Relaxed structures: W(110) on HfO2(100) (polar orthorhombic hafnia structure)

The metal film is strained to fit the substrate, and the learned potential PET-MAD placed it. DFT then relaxed the substrate's upper half and the film's two nearest planes, with the rest of the film rigid.

The substrate's slab alone (24 Hf and 48 O atoms), relaxed in r2SCAN+rVV10:
72
Lattice="0 5.0449 0 -15.0538 0 0 0 0 29.433" pbc="T T F"
O -15.025 1.264 5.5
O -10.007 1.264 5.5
O -4.989 1.264 5.5
O -12.582 3.974 5.725
O -7.564 3.974 5.725
O -2.546 3.974 5.725
Hf -13.848 2.541 6.446
Hf -8.83 2.541 6.446
Hf -3.812 2.541 6.446
Hf -11.243 0.1 6.627
Hf -6.225 0.1 6.627
Hf -1.207 0.1 6.627
O -12.309 1.667 7.285
O -7.291 1.667 7.285
O -2.273 1.667 7.285
O -14.933 3.818 7.59
O -9.915 3.818 7.59
O -4.897 3.818 7.59
O -14.923 1.307 8.073
O -9.905 1.307 8.073
O -4.887 1.307 8.073
O -12.265 4.288 8.456
O -7.247 4.288 8.456
O -2.229 4.288 8.456
Hf -11.24 2.564 9.026
Hf -6.222 2.564 9.026
Hf -1.204 2.564 9.026
Hf -13.9 0.035 9.335
Hf -8.882 0.035 9.335
Hf -3.864 0.035 9.335
O -12.907 1.829 9.875
O -7.889 1.829 9.875
O -2.871 1.829 9.875
O -10.24 3.781 10.414
O -5.222 3.781 10.414
O -0.204 3.781 10.414
O -10.24 1.259 10.576
O -5.222 1.259 10.576
O -0.204 1.259 10.576
O -12.891 4.322 11.085
O -7.873 4.322 11.085
O -2.855 4.322 11.085
Hf -13.898 2.553 11.652
Hf -8.88 2.553 11.652
Hf -3.862 2.553 11.652
Hf -11.242 0.032 11.956
Hf -6.224 0.032 11.956
Hf -1.206 0.032 11.956
O -12.271 1.749 12.531
O -7.253 1.749 12.531
O -2.235 1.749 12.531
O -14.921 3.827 12.91
O -9.903 3.827 12.91
O -4.885 3.827 12.91
O -14.935 1.291 13.398
O -9.917 1.291 13.398
O -4.899 1.291 13.398
O -12.313 4.177 13.69
O -7.295 4.177 13.69
O -2.277 4.177 13.69
Hf -11.244 2.615 14.357
Hf -6.226 2.615 14.357
Hf -1.208 2.615 14.357
Hf -13.848 0.012 14.536
Hf -8.83 0.012 14.536
Hf -3.812 0.012 14.536
O -12.579 1.442 15.259
O -7.561 1.442 15.259
O -2.543 1.442 15.259
O -15.026 3.782 15.482
O -10.009 3.782 15.482
O -4.991 3.782 15.482

The strained film alone (44 W atoms), relaxed in r2SCAN+rVV10:
44
Lattice="0 5.0449 0 -15.0538 0 0 0 0 29.433" pbc="T T F"
W -1.964 0.012 17.817
W -14.28 0.471 17.817
W -11.543 0.929 17.817
W -8.806 1.388 17.817
W -6.069 1.846 17.817
W -3.332 2.305 17.817
W -0.595 2.764 17.817
W -12.912 3.222 17.817
W -10.175 3.681 17.817
W -7.438 4.139 17.817
W -4.701 4.598 17.817
W -9.486 0.012 20.002
W -6.749 0.47 20.002
W -4.012 0.929 20.002
W -1.275 1.388 20.002
W -13.591 1.846 20.002
W -10.854 2.305 20.002
W -8.117 2.764 20.002
W -5.38 3.222 20.002
W -2.643 3.681 20.002
W -14.96 4.139 20.002
W -12.223 4.598 20.002
W -1.96 0.012 22.25
W -14.277 0.471 22.25
W -11.54 0.929 22.25
W -8.803 1.388 22.25
W -6.066 1.846 22.25
W -3.329 2.305 22.25
W -0.592 2.764 22.25
W -12.908 3.222 22.25
W -10.171 3.681 22.25
W -7.434 4.14 22.25
W -4.697 4.598 22.25
W -9.487 0.012 24.486
W -6.75 0.471 24.486
W -4.013 0.929 24.486
W -1.276 1.388 24.486
W -13.592 1.847 24.486
W -10.855 2.305 24.486
W -8.118 2.764 24.486
W -5.381 3.222 24.486
W -2.644 3.681 24.486
W -14.961 4.14 24.486
W -12.224 4.598 24.486
